Relaxed surfaces of Hg3PbNa2Cl12 (C2/m)

Miller indices refer to the conventional cell with roughly a = 6.8 Å, b = 12.2 Å, c = 11.6 Å, beta = 95.9°. A slab's termination, or an adsorbate's site, needn't be the most stable one. Unless it was free, the lattice is the bulk crystal's, which may come from another functional.

A (001) slab (12 Cl, 3 Hg, 2 Na and 1 Pb atoms), relaxed in r2SCAN+rVV10 with the first 6 atoms held:
18
Lattice="6.7831 0 0 3.3915 6.0935 0 0 0 23.5888" pbc="T T F"
Cl 1.491 0 10.239
Cl 5.149 1.832 10.254
Cl 8.541 4.262 10.254
Cl 3.8 0 13.1
Cl 7.223 2.053 13.057
Cl 3.831 4.04 13.057
Cl 4.067 0 7.378
Cl 7.207 1.843 7.363
Cl 3.816 4.251 7.363
Pb 6.176 0 8.799
Na 2.782 2.056 8.823
Na 6.174 4.037 8.823
Hg 5.596 0 14.616
Hg 2.201 2.049 14.626
Hg 5.592 4.045 14.626
Cl 0.588 0 16.161
Cl 3.971 2.034 16.188
Cl 7.363 4.059 16.188

A (010) slab (24 Cl, 6 Hg, 4 Na and 2 Pb atoms), relaxed in r2SCAN+rVV10:
36
Lattice="6.7831 0 0 1.2109 11.5715 0 0 0 25.0276" pbc="T T F"
Cl 4.986 1.435 7.138
Cl 3.008 10.136 7.138
Hg 0 0 7.307
Cl 2.913 4.38 7.669
Na 0.605 5.786 7.661
Cl 5.081 7.192 7.669
Hg 3.392 0 9.329
Cl 1.566 1.486 9.373
Cl 6.428 10.085 9.373
Cl 6.089 4.307 9.527
Pb 3.997 5.786 9.472
Cl 1.905 7.265 9.527
Cl 2.948 4.355 11.323
Cl 5.046 7.216 11.323
Hg 0 0 11.515
Cl 4.975 1.517 11.486
Na 0.605 5.786 11.543
Cl 3.019 10.055 11.486
Hg 3.392 0 13.513
Cl 1.584 1.517 13.542
Na 3.997 5.786 13.484
Cl 6.41 10.055 13.542
Cl 6.339 4.355 13.705
Cl 1.655 7.216 13.705
Cl 2.697 4.307 15.5
Cl 5.297 7.265 15.5
Pb 0.605 5.786 15.555
Hg 0 0 15.698
Cl 4.957 1.486 15.655
Cl 3.037 10.085 15.655
Cl 6.305 4.38 17.359
Na 3.997 5.786 17.367
Cl 1.689 7.192 17.359
Hg 3.392 0 17.72
Cl 1.595 1.435 17.889
Cl 6.399 10.136 17.889

A (011) slab (36 Cl, 9 Hg, 6 Na and 3 Pb atoms), relaxed in r2SCAN+rVV10 with the first 29 atoms held:
54
Lattice="6.7831 0 0 1.2109 16.8054 0 0 0 30.8006" pbc="T T F"
Cl 1.741 10.693 12.424
Cl 5.149 2.546 12.477
Pb 6.178 4.854 12.706
Hg 3.392 13.257 12.706
Cl 7.206 7.162 12.936
Cl 5.042 15.821 12.988
Cl 1.491 3.885 13.727
Cl 5.164 12.212 13.807
Na 2.786 6.346 14.123
Hg 6.783 14.745 14.12
Cl 0.44 0.456 14.356
Cl 3.814 8.924 14.609
Cl 5.149 5.203 14.999
Cl 1.741 13.671 15.252
Na 6.178 7.781 15.486
Hg 3.392 16.187 15.489
Cl 3.8 1.915 15.801
Cl 7.473 10.242 15.882
Cl 5.132 15.112 16.62
Cl 1.758 6.965 16.672
Hg 5.572 0.87 16.902
Pb 2.786 9.273 16.902
Cl 3.814 11.581 17.132
Cl 0.44 3.434 17.184
Cl 4.883 8.304 17.922
Cl 1.773 16.63 18.003
Hg 2.181 2.359 18.316
Na 6.178 10.765 18.319
Cl 3.831 4.875 18.552
Cl 4.981 9.431 7.433
Hg 6.809 8.656 8.599
Cl 1.608 11.292 8.735
Cl 1.917 7.701 9.493
Hg 3.39 10.232 9.861
Cl 5.017 12.852 10.139
Cl 0.454 4.547 10.422
Cl 5.168 9.275 11.081
Hg 6.78 11.774 11.27
Na 2.799 3.48 11.388
Cl 1.639 14.335 11.574
Cl 4.071 5.883 11.657
Cl 7.216 13.275 18.811
Cl 1.739 9.551 19.22
Cl 3.921 1.277 19.473
Hg 5.569 3.83 19.641
Na 2.768 12.096 19.698
Cl 4.055 14.55 20.01
Cl 5.13 11.237 20.844
Cl 0.53 2.952 20.866
Pb 6.148 13.574 21.128
Cl 7.207 15.852 21.374
Cl 1.455 12.507 22.155
Na 2.757 14.91 22.367
Cl 5.03 13.825 23.378

A (021) slab (36 Cl, 9 Hg, 6 Na and 3 Pb atoms), relaxed in r2SCAN+rVV10 with the first 23 atoms held:
54
Lattice="6.7831 0 0 -2.1807 13.0778 0 0 0 31.2898" pbc="T T F"
Cl 5.132 3.341 12.419
Na 3.997 11.756 12.633
Cl 5.011 7.021 12.802
Cl -0.423 10.393 13.097
Hg 0 5.678 13.509
Cl 0.423 0.964 13.921
Cl 1.773 4.335 14.216
Na 0.605 12.678 14.385
Cl 1.651 8.016 14.599
Cl 2.969 11.525 15.247
Hg 3.392 6.635 15.325
Cl 4.081 1.804 15.549
Cl 5.132 5.254 16.053
Pb 6.178 0.559 16.205
Cl 5.042 8.942 16.356
Cl -0.69 12.392 16.86
Hg 0 7.561 17.084
Cl 0.423 2.671 17.163
Cl 1.741 6.18 17.811
Na 2.786 1.518 18.025
Cl 1.619 9.861 18.193
Cl 5.149 0.154 18.488
Hg 3.392 8.518 18.9
Cl 1.586 3.878 7.289
Hg 3.405 2.743 8.135
Cl 1.695 11.234 8.551
Cl 5.278 1.513 8.66
Cl 4.999 5.164 9.123
Na 3.991 9.914 9.182
Hg -0.012 3.775 9.851
Cl -0.461 8.716 9.856
Cl -1.491 12.122 10.141
Cl 1.754 2.425 10.653
Pb 0.612 10.8 10.794
Cl 1.623 6.09 10.925
Cl 2.716 9.535 11.536
Hg 3.377 4.725 11.696
Cl 1.647 12.932 11.784
Cl 3.836 3.763 19.295
Cl 5.191 7.205 19.635
Na 6.186 2.391 19.762
Cl -1.77 10.875 20.098
Cl 1.76 1.196 20.601
Cl 0.692 4.612 20.832
Hg 0.023 9.529 20.81
Cl 1.768 8.089 21.476
Pb 2.782 3.331 21.591
Cl 1.63 11.702 22.06
Cl 4.896 2.039 22.243
Cl 3.821 5.422 22.558
Hg 3.418 10.346 22.583
Na -0.599 4.259 23.178
Cl 5.2 9.115 23.378
Cl 1.651 2.855 23.804

A (001) slab (24 Cl, 6 Hg, 4 Na and 2 Pb atoms), relaxed in r2SCAN+rVV10 with the first 18 atoms held:
36
Lattice="6.7831 0 0 3.3915 6.0935 0 0 0 35.1603" pbc="T T F"
Cl 3.8 0 13.1
Cl 7.223 2.053 13.057
Cl 3.831 4.04 13.057
Hg 5.572 0 14.618
Hg 2.181 2.053 14.618
Hg 5.572 4.041 14.618
Cl 0.562 0 16.136
Cl 3.921 2.053 16.179
Cl 7.313 4.04 16.179
Cl 2.87 0 18.997
Cl 5.995 1.832 18.981
Cl 2.604 4.262 18.981
Pb 4.967 0 20.404
Na 1.575 2.057 20.404
Na 4.967 4.036 20.404
Cl 0.28 0 21.81
Cl 3.938 1.832 21.826
Cl 7.33 4.262 21.826
Cl 4.089 0 7.318
Cl 7.221 1.839 7.303
Cl 3.83 4.255 7.303
Pb 6.193 0 8.748
Na 2.799 2.057 8.752
Na 6.19 4.037 8.752
Cl 1.521 0 10.173
Cl 5.159 1.843 10.191
Cl 8.551 4.251 10.191
Cl 2.552 0 24.708
Cl 5.993 2.057 24.699
Cl 2.602 4.036 24.699
Hg 4.353 0 26.225
Hg 7.757 2.045 26.265
Hg 4.365 4.048 26.265
Cl 6.123 0 27.781
Cl 2.746 2.026 27.822
Cl 6.137 4.068 27.822
